Relaxed point defects in K2CeMnO4 (P2/c)

Each is one defect in a periodic cell, named by the atoms that it adds and removes. Nearby atoms may have rearranged, and its site needn't be the most stable one. Unless it was free, the lattice is the bulk crystal's, which may come from another functional.

One Mn vacancy (Ce8K16Mn7O32, net moment 7 μB), relaxed in r2SCAN+U:
63
Lattice="-4.6688 -6.7728 -5.668 -4.6688 6.7728 -5.668 -5.7797 0 -22.6459" pbc="T T T"
Ce -13.236 -0.949 -29.805
O -12.514 1.008 -28.526
O -12.402 -2.492 -28.449
K -10.843 -4.147 -26.886
K -10.797 -1.014 -26.889
K -10.875 2.59 -26.892
O -9.433 -6.089 -25.494
O -9.41 0.697 -25.406
O -9.347 4.195 -25.375
O -9.458 -2.823 -24.986
Ce -8.527 -0.989 -24.082
Mn -8.587 -4.208 -23.972
K -11.769 0.939 -24.039
Mn -8.505 2.579 -24.04
O -7.763 0.86 -22.764
O -7.749 -2.511 -22.668
O -10.117 -4.22 -22.636
O -10.243 -0.767 -22.539
O -10.25 2.618 -22.533
K -6.212 -0.909 -21.284
Mn -9.449 -2.466 -21.239
Ce -9.448 0.993 -21.239
Mn -9.449 4.232 -21.239
O -8.627 6.021 -19.952
O -8.655 -0.767 -19.939
O -8.647 2.618 -19.946
O -8.78 -4.22 -19.841
K -7.072 -2.578 -18.488
Ce -10.371 -0.989 -18.397
K -7.128 0.94 -18.439
K -7.157 4.195 -18.323
O -9.439 -2.823 -17.492
O -9.489 0.699 -17.073
O -5.601 -0.751 -16.859
K -8.053 -4.147 -15.592
K -8.1 -1.014 -15.591
Ce -4.779 0.942 -15.571
K -8.023 2.59 -15.586
O -6.48 4.262 -14.143
O -6.465 -5.913 -14.047
O -6.495 -2.492 -14.03
O -6.383 1.008 -13.952
Mn -5.723 -4.195 -12.77
Mn -5.64 2.565 -12.837
Ce -5.661 -0.949 -12.674
K -8.892 0.949 -12.749
O -7.128 2.41 -11.577
O -4.881 -2.578 -11.435
O -4.796 0.685 -11.317
O -7.341 -0.758 -11.221
Mn -6.559 -2.573 -9.916
K -3.348 -0.909 -9.859
Ce -6.559 1.08 -9.917
O -5.777 -4.18 -8.613
O -5.777 -0.758 -8.613
O -5.99 2.409 -8.255
K -4.171 -2.603 -7.07
K -4.226 0.949 -7.085
K -4.277 4.17 -7.095
O -2.74 -0.595 -5.709
O -2.671 2.593 -5.552
Ce -1.89 0.941 -4.248
O -1.04 -0.595 -2.788
